Relaxed structures: Fm-3m SrF2(111) on Pm-3m BaSnO3(100)

6 cells of SrF2(111) on 5 of BaSnO3(100), with [10-1] along [010]; the film is strained by +1.0% and −2.8% in the plane and +1.0% along its normal. The learned potential PET-MAD placed the film on the substrate, for up to three pairs of terminations. DFT then relaxed up to 6 Å on each side of the interface, with the rest of the substrate held and the rest of the film rigid, and the same atoms of each slab alone.

The interface (25 Ba, 72 F, 75 O, 25 Sn and 36 Sr atoms), relaxed in r2SCAN+rVV10:
233
Lattice="4.1233 0 0 0 20.6164 0 0 0 53.76" pbc="T T F"
O 2.059 2.06 7.24
O 2.059 6.183 7.24
O 2.059 10.307 7.24
O 2.059 14.43 7.24
O 2.059 18.553 7.24
Ba 0.001 -0.001 7.364
Ba 0.001 4.122 7.364
Ba 0.001 8.245 7.364
Ba 0.001 12.369 7.364
Ba 0.001 16.492 7.364
O 2.062 -0.002 9.301
O 0 2.06 9.3
Sn 2.061 2.059 9.279
O 2.062 4.122 9.301
O 0 6.183 9.3
Sn 2.061 6.183 9.279
O 2.062 8.245 9.301
O 0 10.307 9.3
Sn 2.061 10.306 9.279
O 2.062 12.368 9.301
O 0 14.43 9.3
Sn 2.061 14.429 9.279
O 2.062 16.491 9.301
O 0 18.553 9.3
Sn 2.061 18.552 9.279
O 2.061 2.062 11.35
O 2.061 6.185 11.35
O 2.061 10.309 11.35
O 2.061 14.432 11.35
O 2.061 18.555 11.35
Ba 4.121 4.12 11.379
Ba 4.121 8.244 11.379
Ba 4.121 12.367 11.379
Ba 4.121 16.49 11.379
Ba 4.121 20.614 11.379
O 2.062 0 13.413
O 0 2.062 13.413
Sn 2.062 2.062 13.413
O 2.062 4.123 13.413
O 0 6.185 13.413
Sn 2.062 6.185 13.413
O 2.062 8.246 13.413
O 0 10.308 13.413
Sn 2.062 10.308 13.413
O 2.062 12.37 13.413
O 0 14.431 13.413
Sn 2.062 14.431 13.413
O 2.062 16.493 13.413
O 0 18.555 13.413
Sn 2.062 18.555 13.413
Ba 0 0 15.475
O 2.062 2.062 15.475
Ba 0 4.123 15.475
O 2.062 6.185 15.475
Ba 0 8.246 15.475
O 2.062 10.308 15.475
Ba 0 12.37 15.475
O 2.062 14.431 15.475
Ba 0 16.493 15.475
O 2.062 18.555 15.475
O 2.062 0 17.536
O 0 2.062 17.536
Sn 2.062 2.062 17.536
O 2.062 4.123 17.536
O 0 6.185 17.536
Sn 2.062 6.185 17.536
O 2.062 8.246 17.536
O 0 10.308 17.536
Sn 2.062 10.308 17.536
O 2.062 12.37 17.536
O 0 14.431 17.536
Sn 2.062 14.431 17.536
O 2.062 16.493 17.536
O 0 18.555 17.536
Sn 2.062 18.555 17.536
Ba 0 0 19.598
O 2.062 2.062 19.598
Ba 0 4.123 19.598
O 2.062 6.185 19.598
Ba 0 8.246 19.598
O 2.062 10.308 19.598
Ba 0 12.37 19.598
O 2.062 14.431 19.598
Ba 0 16.493 19.598
O 2.062 18.555 19.598
O 0.036 2.057 21.631
Sn 2.095 2.057 21.645
Sn 2.049 14.452 21.634
O 4.111 14.452 21.645
O 2.058 16.517 21.623
O 2.077 20.599 21.649
O 2.077 4.126 21.686
Sn 2.057 6.184 21.679
O 4.119 6.187 21.7
O 2.054 8.232 21.657
Sn 2.049 10.292 21.653
O 4.111 10.309 21.651
O 2.049 12.38 21.676
O 4.122 18.545 21.686
Sn 2.061 18.557 21.651
O 2.187 1.959 23.672
O 2.035 10.229 23.701
Ba 4.097 12.379 23.685
O 2.031 14.638 23.667
Ba 4.094 16.538 23.742
Ba 0.054 20.601 23.735
Ba 0.043 4.101 23.774
O 2.027 6.193 23.784
Ba 4.088 8.229 23.837
O 2.04 18.529 23.753
O 0.182 2.009 25.547
O 2.038 12.443 25.466
Sn 2.256 2.008 25.701
O 2.104 4.041 25.729
Sn 2.025 10.359 25.72
Sn 2.015 14.479 25.668
Sn 2.002 6.139 25.83
O 4.083 10.522 25.837
O 4.076 14.364 25.774
Sn 2.015 18.552 25.799
O 1.991 8.274 25.862
O 4.079 18.62 25.853
O 4.057 6.178 25.997
O 2.012 16.5 26.033
O 2.155 20.61 25.993
F 1.961 11.234 27.687
F 1.957 14.085 27.73
Sr 4.008 12.725 27.838
F 3.168 1.946 27.873
F 1.788 5.554 27.901
F 1.81 18.686 27.898
Sr 3.744 20.076 28.438
F 3.789 8.653 28.481
Sr 1.865 16.371 28.81
Sr 1.335 3.024 28.856
Sr 3.82 6.393 28.911
F 3.985 15.002 29.144
Sr 1.721 9.558 29.22
F 1.48 0.639 29.486
F 3.841 17.816 29.545
F 3.477 4.082 29.689
F 3.868 11.046 29.729
F 1.735 7.278 29.898
F 3.646 20.103 31.219
F 1.54 2.907 31.29
F 1.699 16.574 31.275
F 3.746 6.303 31.426
F 1.662 9.756 31.546
F 3.662 13.246 31.492
Sr 1.601 0.553 32.123
Sr 3.729 17.76 32.099
Sr 3.643 4.019 32.236
Sr 3.71 10.971 32.235
Sr 1.608 14.317 32.24
Sr 1.651 7.438 32.311
F 3.691 1.714 33.061
F 1.629 5.15 33.061
F 3.691 8.586 33.061
F 1.629 12.022 33.061
F 3.691 15.458 33.061
F 1.629 18.894 33.061
F 1.629 0.609 34.72
F 3.691 4.045 34.72
F 1.629 7.481 34.72
F 3.691 10.917 34.72
F 1.629 14.353 34.72
F 3.691 17.789 34.72
Sr 3.691 1.734 35.575
Sr 1.629 5.17 35.575
Sr 3.691 8.607 35.575
Sr 1.629 12.043 35.575
Sr 3.691 15.479 35.575
Sr 1.629 18.915 35.575
F 1.629 2.859 36.428
F 3.691 6.295 36.428
F 1.629 9.731 36.428
F 3.691 13.167 36.428
F 1.629 16.603 36.428
F 3.691 20.04 36.428
F 3.691 1.754 38.087
F 1.629 5.19 38.087
F 3.691 8.626 38.087
F 1.629 12.062 38.087
F 3.691 15.498 38.087
F 1.629 18.934 38.087
Sr 1.629 2.88 38.942
Sr 3.691 6.316 38.942
Sr 1.629 9.752 38.942
Sr 3.691 13.188 38.942
Sr 1.629 16.624 38.942
Sr 3.691 20.06 38.942
F 1.629 0.569 39.795
F 3.691 4.005 39.795
F 1.629 7.441 39.795
F 3.691 10.877 39.795
F 1.629 14.313 39.795
F 3.691 17.749 39.795
F 1.629 2.899 41.454
F 3.691 6.335 41.454
F 1.629 9.771 41.454
F 3.691 13.207 41.454
F 1.629 16.643 41.454
F 3.691 20.08 41.454
Sr 1.627 0.588 42.311
Sr 3.688 4.024 42.311
Sr 1.627 7.46 42.311
Sr 3.688 10.896 42.311
Sr 1.627 14.332 42.311
Sr 3.688 17.768 42.311
F 3.692 1.713 43.169
F 1.63 5.149 43.169
F 3.692 8.585 43.169
F 1.63 12.021 43.169
F 3.692 15.458 43.169
F 1.63 18.894 43.169
F 1.632 0.615 44.797
F 3.694 4.051 44.797
F 1.632 7.487 44.797
F 3.694 10.923 44.797
F 1.632 14.359 44.797
F 3.694 17.795 44.797
Sr 3.693 1.741 45.658
Sr 1.631 5.177 45.658
Sr 3.693 8.613 45.658
Sr 1.631 12.049 45.658
Sr 3.693 15.485 45.658
Sr 1.631 18.921 45.658
F 1.633 2.876 46.499
F 3.695 6.312 46.499
F 1.633 9.748 46.499
F 3.695 13.184 46.499
F 1.633 16.62 46.499
F 3.695 20.056 46.499

The strained slab of Fm-3m SrF2(111) alone (72 F and 36 Sr atoms), relaxed in r2SCAN+rVV10:
108
Lattice="4.1233 0 0 0 20.6164 0 0 0 32" pbc="T T F"
F 3.696 1.74 6.758
F 1.635 5.176 6.764
F 3.697 8.612 6.761
F 1.634 12.047 6.758
F 3.697 15.483 6.758
F 1.634 18.921 6.759
Sr 1.633 2.874 7.602
Sr 3.694 6.311 7.602
Sr 1.632 9.745 7.602
Sr 3.693 13.181 7.6
Sr 1.631 16.617 7.601
Sr 3.696 20.054 7.601
F 1.633 0.563 8.463
F 3.696 4.001 8.464
F 1.634 7.437 8.463
F 3.695 10.871 8.461
F 1.635 14.308 8.462
F 3.695 17.743 8.462
F 1.632 2.902 10.089
F 3.695 6.339 10.089
F 1.633 9.775 10.09
F 3.695 13.211 10.089
F 1.633 16.646 10.088
F 3.695 20.083 10.088
Sr 1.632 0.591 10.95
Sr 3.692 4.027 10.949
Sr 1.631 7.463 10.949
Sr 1.631 14.336 10.948
Sr 3.693 17.771 10.949
Sr 3.694 10.899 10.95
F 3.693 1.716 11.804
F 1.632 5.152 11.804
F 3.693 8.588 11.804
F 1.632 12.024 11.804
F 3.693 15.46 11.804
F 1.632 18.896 11.804
F 1.632 0.611 13.463
F 3.694 4.047 13.463
F 1.632 7.483 13.463
F 3.694 10.919 13.463
F 1.632 14.355 13.463
F 3.694 17.791 13.463
Sr 3.693 1.737 14.318
Sr 1.632 5.173 14.318
Sr 3.693 8.609 14.318
Sr 1.632 12.045 14.318
Sr 3.693 15.481 14.318
Sr 1.632 18.917 14.318
F 1.632 2.861 15.171
F 3.693 6.297 15.171
F 1.632 9.733 15.171
F 3.693 13.17 15.171
F 1.632 16.606 15.171
F 3.693 20.042 15.171
F 3.694 1.756 16.83
F 1.632 5.192 16.83
F 3.694 8.628 16.83
F 1.632 12.064 16.83
F 3.694 15.5 16.83
F 1.632 18.936 16.83
Sr 1.632 2.882 17.685
Sr 3.693 6.318 17.685
Sr 1.632 9.754 17.685
Sr 3.693 13.19 17.685
Sr 1.632 16.626 17.685
Sr 3.693 20.062 17.685
F 1.632 0.571 18.538
F 3.693 4.007 18.538
F 1.632 7.443 18.538
F 3.693 10.879 18.538
F 1.632 14.315 18.538
F 3.693 17.751 18.538
F 1.632 2.901 20.197
F 3.694 6.338 20.197
F 1.632 9.774 20.197
F 3.694 13.21 20.197
F 1.632 16.646 20.197
F 3.694 20.082 20.197
Sr 1.63 0.59 21.053
Sr 3.691 4.026 21.053
Sr 1.63 7.462 21.053
Sr 3.691 10.898 21.053
Sr 1.63 14.334 21.053
Sr 3.691 17.77 21.053
F 3.694 1.715 21.912
F 1.633 5.152 21.912
F 3.694 8.588 21.912
F 1.633 12.024 21.912
F 3.694 15.46 21.912
F 1.633 18.896 21.912
F 1.635 0.617 23.54
F 3.696 4.053 23.54
F 1.635 7.489 23.54
F 3.696 10.925 23.54
F 1.635 14.361 23.54
F 3.696 17.797 23.54
Sr 3.695 1.743 24.401
Sr 1.634 5.179 24.401
Sr 3.695 8.615 24.401
Sr 1.634 12.051 24.401
Sr 3.695 15.487 24.401
Sr 1.634 18.923 24.401
F 1.636 2.878 25.242
F 3.697 6.314 25.242
F 1.636 9.75 25.242
F 3.697 13.186 25.242
F 1.636 16.622 25.242
F 3.697 20.058 25.242

The interface (25 Ba, 72 F, 75 O, 25 Sn and 36 Sr atoms), relaxed in r2SCAN+rVV10:
233
Lattice="4.1233 0 0 0 20.6164 0 0 0 53.76" pbc="T T F"
O 2.064 -0.002 7.174
Sn 2.06 2.06 7.192
O 4.122 2.059 7.174
O 2.064 4.122 7.174
Sn 2.06 6.184 7.192
O 4.122 6.182 7.174
O 2.064 8.245 7.174
Sn 2.06 10.307 7.192
O 4.122 10.306 7.174
O 2.064 12.368 7.174
Sn 2.06 14.43 7.192
O 4.122 14.429 7.174
O 2.064 16.491 7.174
Sn 2.06 18.553 7.192
O 4.122 18.552 7.174
O 2.062 2.061 9.219
Ba 4.122 4.12 9.165
O 2.062 6.184 9.219
Ba 4.122 8.243 9.165
O 2.062 10.307 9.219
Ba 4.122 12.366 9.165
O 2.062 14.43 9.219
Ba 4.122 16.49 9.165
O 2.062 18.554 9.219
Ba 4.122 20.613 9.165
O 2.064 -0.002 11.275
O 0.001 2.061 11.275
Sn 2.062 2.06 11.28
O 2.064 4.122 11.275
O 0.001 6.184 11.275
Sn 2.062 6.183 11.28
O 2.064 8.245 11.275
O 0.001 10.308 11.275
Sn 2.062 10.306 11.28
O 2.064 12.368 11.275
O 0.001 14.431 11.275
Sn 2.062 14.43 11.28
O 2.064 16.491 11.275
O 0.001 18.554 11.275
Sn 2.062 18.553 11.28
Ba 0 0 13.335
O 2.062 2.062 13.335
Ba 0 4.123 13.335
O 2.062 6.185 13.335
Ba 0 8.246 13.335
O 2.062 10.308 13.335
Ba 0 12.37 13.335
O 2.062 14.431 13.335
Ba 0 16.493 13.335
O 2.062 18.555 13.335
O 2.062 0 15.397
O 0 2.062 15.397
Sn 2.062 2.062 15.397
O 2.062 4.123 15.397
O 0 6.185 15.397
Sn 2.062 6.185 15.397
O 2.062 8.246 15.397
O 0 10.308 15.397
Sn 2.062 10.308 15.397
O 2.062 12.37 15.397
O 0 14.431 15.397
Sn 2.062 14.431 15.397
O 2.062 16.493 15.397
O 0 18.555 15.397
Sn 2.062 18.555 15.397
Ba 0 0 17.458
O 2.062 2.062 17.458
Ba 0 4.123 17.458
O 2.062 6.185 17.458
Ba 0 8.246 17.458
O 2.062 10.308 17.458
Ba 0 12.37 17.458
O 2.062 14.431 17.458
Ba 0 16.493 17.458
O 2.062 18.555 17.458
O 2.062 0 19.52
O 0 2.062 19.52
Sn 2.062 2.062 19.52
O 2.062 4.123 19.52
O 0 6.185 19.52
Sn 2.062 6.185 19.52
O 2.062 8.246 19.52
O 0 10.308 19.52
Sn 2.062 10.308 19.52
O 2.062 12.37 19.52
O 0 14.431 19.52
Sn 2.062 14.431 19.52
O 2.062 16.493 19.52
O 0 18.555 19.52
Sn 2.062 18.555 19.52
Ba 4.118 -0.001 21.544
O 2.066 2.064 21.578
Ba 0.004 4.119 21.552
O 2.066 6.18 21.579
Ba 4.119 8.249 21.561
O 2.049 10.319 21.583
Ba 0.002 12.375 21.565
O 2.077 14.431 21.589
Ba 0.002 16.489 21.553
O 2.05 18.548 21.576
O 0.007 2.062 23.623
O 2.069 4.105 23.623
O 0.007 6.181 23.61
Sn 2.067 6.177 23.649
O 2.056 8.241 23.631
O 4.101 10.313 23.605
O 0.029 14.431 23.642
O 2.07 16.502 23.615
O 4.101 18.547 23.614
Sn 2.043 18.557 23.649
O 2.05 20.611 23.578
Sn 2.066 2.05 23.656
Sn 2.044 10.312 23.657
O 2.062 12.388 23.661
Sn 2.085 14.444 23.677
Ba 4.039 4.113 25.53
Ba 4.099 16.518 25.537
Ba 0.039 20.608 25.505
Ba 0.071 8.227 25.558
Ba 4.101 12.373 25.569
O 2.103 1.999 25.715
O 2.089 6.148 25.686
O 1.972 10.313 25.686
O 2.182 14.508 25.738
O 1.977 18.586 25.706
F 0.813 0.146 28.089
F 3.079 3.739 28.12
F 0.72 13.597 28.072
F 3.127 17.154 28.063
F 0.791 7.131 28.179
F 3.11 10.374 28.301
Sr 2.873 1.353 28.809
Sr 2.83 14.839 28.772
Sr 1.048 18.398 28.8
Sr 0.991 4.809 28.999
Sr 2.897 8.132 29.09
Sr 1.001 11.442 29.069
F 0.883 2.46 29.729
F 0.898 16.04 29.667
F 3.008 19.58 29.675
F 2.975 12.641 29.849
F 3.007 5.849 29.875
F 0.89 9.191 29.934
F 2.952 1.285 31.349
F 0.936 18.443 31.33
F 0.93 4.717 31.447
F 2.954 15.013 31.362
F 2.958 8.138 31.519
F 0.92 11.572 31.495
Sr 0.899 16.133 32.212
Sr 2.986 19.571 32.218
Sr 0.899 2.386 32.256
Sr 2.982 5.831 32.333
Sr 2.978 12.729 32.3
Sr 0.901 9.276 32.355
F 0.91 0.088 33.13
F 2.972 3.525 33.13
F 0.91 6.961 33.13
F 2.972 10.397 33.13
F 0.91 13.833 33.13
F 2.972 17.269 33.13
F 0.911 2.419 34.79
F 2.972 5.855 34.79
F 0.911 9.291 34.79
F 2.972 12.727 34.79
F 0.911 16.163 34.79
F 2.972 19.6 34.79
Sr 0.911 0.109 35.644
Sr 2.972 3.545 35.644
Sr 0.911 6.981 35.644
Sr 2.972 10.417 35.644
Sr 0.911 13.853 35.644
Sr 2.972 17.289 35.644
F 2.972 1.234 36.497
F 0.91 4.67 36.497
F 2.972 8.106 36.497
F 0.91 11.542 36.497
F 2.972 14.978 36.497
F 0.91 18.414 36.497
F 0.911 0.129 38.156
F 2.972 3.565 38.156
F 0.911 7.001 38.156
F 2.972 10.437 38.156
F 0.911 13.873 38.156
F 2.972 17.309 38.156
Sr 2.972 1.254 39.011
Sr 0.911 4.691 39.011
Sr 2.972 8.127 39.011
Sr 0.911 11.563 39.011
Sr 2.972 14.999 39.011
Sr 0.911 18.435 39.011
F 0.91 2.379 39.864
F 2.972 5.815 39.864
F 0.91 9.251 39.864
F 2.972 12.687 39.864
F 0.91 16.123 39.864
F 2.972 19.559 39.864
F 2.972 1.274 41.523
F 0.911 4.71 41.523
F 2.972 8.146 41.523
F 0.911 11.582 41.523
F 2.972 15.018 41.523
F 0.911 18.454 41.523
Sr 0.908 2.399 42.38
Sr 2.97 5.835 42.38
Sr 0.908 9.271 42.38
Sr 2.97 12.707 42.38
Sr 0.908 16.143 42.38
Sr 2.97 19.579 42.38
F 0.911 0.088 43.239
F 2.973 3.524 43.239
F 0.911 6.96 43.239
F 2.973 10.396 43.239
F 0.911 13.832 43.239
F 2.973 17.268 43.239
F 0.913 2.425 44.867
F 2.975 5.861 44.867
F 0.913 9.297 44.867
F 2.975 12.733 44.867
F 0.913 16.169 44.867
F 2.975 19.605 44.867
Sr 0.912 0.116 45.728
Sr 2.974 3.552 45.728
Sr 0.912 6.988 45.728
Sr 2.974 10.424 45.728
Sr 0.912 13.86 45.728
Sr 2.974 17.296 45.728
F 2.976 1.25 46.568
F 0.914 4.686 46.568
F 2.976 8.122 46.568
F 0.914 11.559 46.568
F 2.976 14.995 46.568
F 0.914 18.431 46.568
